Relaxed point defects in K2Ni3S4 (Fmmm)

Each is one defect in a periodic cell, named by the atoms that it adds and removes. Nearby atoms may have rearranged, and its site needn't be the most stable one. Unless it was free, the lattice is the bulk crystal's, which may come from another functional.

Ni in place of one S atom (K12Ni19S23, charge +2, atomic moments summing to 1.9 μB), loosely relaxed in r2SCAN:
54
Lattice="0 9.8472 0 -8.7158 0 -6.5637 -8.7158 0 6.5637" pbc="T T T"
Ni -8.714 2.261 -5.166
S -8.714 8.578 -5.154
K -8.715 5.395 -4.296
K -14.486 9.761 -2.165
K -2.945 9.762 -2.165
K -11.566 4.901 -2.064
K -5.862 4.903 -2.063
K -8.713 9.744 -1.945
S -14.452 3.356 -1.562
S -2.978 3.357 -1.56
S -8.714 6.549 -1.359
S -11.677 8.186 -1.356
S -5.753 8.188 -1.354
S -11.745 1.678 -1.31
S -5.685 1.679 -1.308
S -8.714 3.123 -1.338
S -14.598 6.521 -1.348
S -2.834 6.523 -1.346
Ni -16.074 2.459 -0.536
Ni -1.356 2.46 -0.535
Ni -13.316 2.417 0.009
Ni -4.112 2.416 0.011
Ni -14.757 4.825 0.01
Ni -2.672 4.826 0.012
Ni -8.715 4.851 0.05
Ni -16.015 7.468 0.031
Ni -1.415 7.469 0.032
Ni -11.729 0.004 0.081
Ni -5.7 0.006 0.083
Ni -10.251 2.428 0.1
Ni -7.178 2.429 0.102
Ni -13.139 7.329 0.065
Ni -4.291 7.331 0.067
Ni -10.201 7.354 0.059
Ni -7.229 7.355 0.06
S -15.281 3.029 1.42
S -2.147 3.03 1.423
S -11.833 1.696 1.517
S -5.596 1.698 1.518
S -8.715 3.205 1.501
S -14.619 6.489 1.484
S -8.715 6.529 1.464
S -2.81 6.49 1.486
S -11.669 8.158 1.494
S -5.761 8.159 1.495
K -8.715 9.756 1.947
K -11.663 4.922 2.059
K -5.768 4.924 2.059
K -14.501 9.749 2.172
K -2.928 9.749 2.174
K -8.716 5.044 4.353
S -8.716 1.56 4.689
S -8.716 8.228 5.118
Ni -8.715 0.187 6.318

Ni in place of one S atom (K12Ni19S23, charge -2), loosely relaxed in r2SCAN:
54
Lattice="0 9.8472 0 -8.7158 0 -6.5637 -8.7158 0 6.5637" pbc="T T T"
Ni -9.188 2.035 -5.276
S -8.719 8.469 -5.038
K -8.687 5.145 -4.481
K -11.588 4.883 -2.079
K -5.906 4.888 -2.098
K -2.91 9.829 -2.083
K -14.539 0.071 -2.044
K -8.725 9.767 -1.998
S -3.181 3.481 -1.671
S -14.475 3.386 -1.464
S -5.81 1.543 -1.427
S -11.664 1.637 -1.395
S -8.704 3.176 -1.418
S -8.703 6.523 -1.405
S -14.556 6.627 -1.352
S -2.835 6.616 -1.364
S -5.777 8.135 -1.371
S -11.621 8.186 -1.383
Ni -1.623 2.569 -0.559
Ni -4.271 2.411 -0.073
Ni -16.004 2.478 -0.109
Ni -10.185 2.418 0.046
Ni -7.215 2.397 0.034
Ni -13.134 2.487 0.036
Ni -8.71 4.853 0.026
Ni -2.808 4.887 -0.036
Ni -14.578 4.948 0.062
Ni -10.155 7.346 0.056
Ni -7.25 7.328 0.056
Ni -4.316 7.325 0.077
Ni -13.08 7.405 0.078
Ni -15.998 7.491 0.075
Ni -1.426 7.462 0.083
Ni -11.632 9.843 0.062
Ni -5.771 9.791 0.057
S -2.45 3.037 1.4
S -5.696 1.633 1.48
S -11.682 1.664 1.498
S -14.714 3.227 1.469
S -8.693 3.211 1.475
S -8.696 6.487 1.491
S -2.835 6.481 1.531
S -14.555 6.605 1.531
S -5.806 8.139 1.52
S -11.595 8.199 1.52
K -11.673 4.931 2.046
K -14.569 0.054 2.083
K -5.706 4.835 2.074
K -8.687 9.812 2.133
K -2.959 9.755 2.128
K -8.68 4.966 4.478
S -8.66 1.652 5.01
S -8.729 8.213 5.161
Ni -8.699 0.116 6.506

Ni in place of one S atom (K12Ni19S23, charge +1, atomic moments summing to 1 μB), loosely relaxed in r2SCAN:
54
Lattice="0 9.8472 0 -8.7158 0 -6.5637 -8.7158 0 6.5637" pbc="T T T"
Ni -8.715 2.305 -5.174
S -8.714 8.573 -5.15
K -8.715 5.383 -4.336
K -11.572 4.888 -2.073
K -5.857 4.889 -2.072
K -14.49 9.772 -2.146
K -2.941 9.773 -2.147
K -8.716 9.752 -1.965
S -14.432 3.349 -1.554
S -2.998 3.351 -1.552
S -14.588 6.533 -1.353
S -8.714 6.544 -1.367
S -2.843 6.534 -1.352
S -11.67 8.18 -1.361
S -5.76 8.181 -1.359
S -11.715 1.665 -1.314
S -5.714 1.665 -1.312
S -8.714 3.132 -1.34
Ni -16.069 2.457 -0.545
Ni -1.363 2.457 -0.544
Ni -13.273 2.414 0.019
Ni -4.156 2.415 0.02
Ni -14.74 4.835 0.004
Ni -2.689 4.836 0.005
Ni -16.011 7.476 0.031
Ni -1.419 7.476 0.032
Ni -10.234 2.424 0.106
Ni -7.194 2.425 0.107
Ni -8.715 4.854 0.051
Ni -13.13 7.332 0.068
Ni -10.196 7.348 0.058
Ni -7.233 7.349 0.059
Ni -4.299 7.332 0.069
Ni -11.708 9.839 0.083
Ni -5.721 9.84 0.085
S -15.242 3.025 1.4
S -2.186 3.026 1.402
S -11.805 1.676 1.525
S -5.624 1.677 1.526
S -8.715 3.218 1.512
S -14.615 6.497 1.488
S -8.715 6.526 1.469
S -2.813 6.497 1.49
S -11.659 8.15 1.5
S -5.77 8.151 1.501
K -8.715 9.759 1.968
K -11.676 4.905 2.069
K -5.754 4.907 2.069
K -14.519 9.779 2.144
K -2.909 9.779 2.145
K -8.716 5.04 4.397
S -8.716 1.569 4.692
S -8.715 8.235 5.118
Ni -8.716 0.194 6.336

Ni in place of one S atom (K12Ni19S23, charge -1, atomic moments summing to 0.9 μB), loosely relaxed in r2SCAN:
54
Lattice="0 9.8472 0 -8.7158 0 -6.5637 -8.7158 0 6.5637" pbc="T T T"
Ni -9.184 2.032 -5.283
S -8.721 8.451 -5.048
K -8.684 5.143 -4.476
K -11.596 4.883 -2.086
K -5.904 4.898 -2.106
K -2.905 9.819 -2.086
K -14.546 0.065 -2.049
K -8.721 9.769 -2.003
S -3.175 3.474 -1.66
S -14.468 3.375 -1.451
S -11.657 1.649 -1.383
S -5.814 1.555 -1.417
S -8.7 3.179 -1.41
S -8.715 6.531 -1.4
S -14.557 6.625 -1.353
S -2.849 6.607 -1.363
S -5.779 8.135 -1.371
S -11.623 8.186 -1.381
Ni -1.62 2.562 -0.556
Ni -4.268 2.411 -0.07
Ni -16 2.474 -0.102
Ni -10.177 2.427 0.049
Ni -7.22 2.403 0.039
Ni -13.128 2.48 0.044
Ni -8.705 4.858 0.028
Ni -2.809 4.885 -0.032
Ni -10.163 7.355 0.049
Ni -11.634 0 0.058
Ni -14.579 4.949 0.062
Ni -7.25 7.328 0.054
Ni -4.325 7.327 0.076
Ni -13.082 7.401 0.072
Ni -15.995 7.486 0.075
Ni -1.431 7.455 0.078
Ni -5.771 9.792 0.055
S -2.464 3.046 1.407
S -5.704 1.632 1.477
S -11.669 1.663 1.495
S -14.698 3.227 1.468
S -8.687 3.217 1.476
S -8.713 6.504 1.475
S -2.843 6.487 1.516
S -14.552 6.609 1.523
S -5.807 8.137 1.513
S -11.594 8.194 1.502
K -14.565 0.052 2.088
K -5.711 4.833 2.081
K -11.67 4.925 2.052
K -8.678 9.818 2.137
K -2.959 9.75 2.132
K -8.68 4.972 4.476
S -8.657 1.651 5.018
S -8.724 8.207 5.161
Ni -8.695 0.109 6.509

Ni in place of one K atom (K11Ni19S24, charge +1), loosely relaxed in r2SCAN:
54
Lattice="0 9.8472 0 -8.7158 0 -6.5637 -8.7158 0 6.5637" pbc="T T T"
S -8.712 1.764 -5.046
S -8.711 8.103 -5.048
K -8.713 4.932 -4.394
Ni -8.712 0.01 -3.952
K -14.563 0.006 -2.073
K -2.866 0.002 -2.124
K -11.62 4.92 -2.085
K -5.814 4.921 -2.077
S -8.709 3.258 -1.458
S -8.711 6.567 -1.457
S -11.636 1.659 -1.44
S -5.786 1.651 -1.446
S -14.538 3.277 -1.432
S -2.888 3.274 -1.427
S -14.54 6.582 -1.434
S -2.887 6.581 -1.427
S -11.626 8.189 -1.444
S -5.793 8.191 -1.447
Ni -0.137 0.008 0.018
Ni -4.328 2.428 -0.001
Ni -1.487 2.404 0.031
Ni -15.971 2.462 0.03
Ni -13.068 2.486 -0.001
Ni -10.181 2.492 -0.024
Ni -7.249 2.462 -0.026
Ni -14.505 4.93 0.007
Ni -8.747 4.915 -0.026
Ni -2.909 4.927 0.013
Ni -10.182 7.343 -0.027
Ni -15.972 7.395 0.03
Ni -13.061 7.36 -0.005
Ni -7.253 7.372 -0.028
Ni -4.332 7.418 -0.001
Ni -1.487 7.453 0.033
Ni -11.631 9.846 -0.018
Ni -5.751 9.844 -0.02
S -5.808 1.646 1.427
S -11.614 1.655 1.427
S -8.706 3.265 1.421
S -8.71 6.567 1.419
S -11.607 8.189 1.424
S -5.816 8.193 1.426
S -14.514 3.286 1.455
S -2.915 3.279 1.458
S -14.513 6.573 1.454
S -2.913 6.574 1.459
K -8.716 9.841 1.872
K -11.596 4.92 2.084
K -5.834 4.921 2.076
K -14.373 0.002 2.209
K -3.058 -0.001 2.244
K -8.712 4.928 4.457
S -8.721 1.638 5.162
S -8.723 8.222 5.163
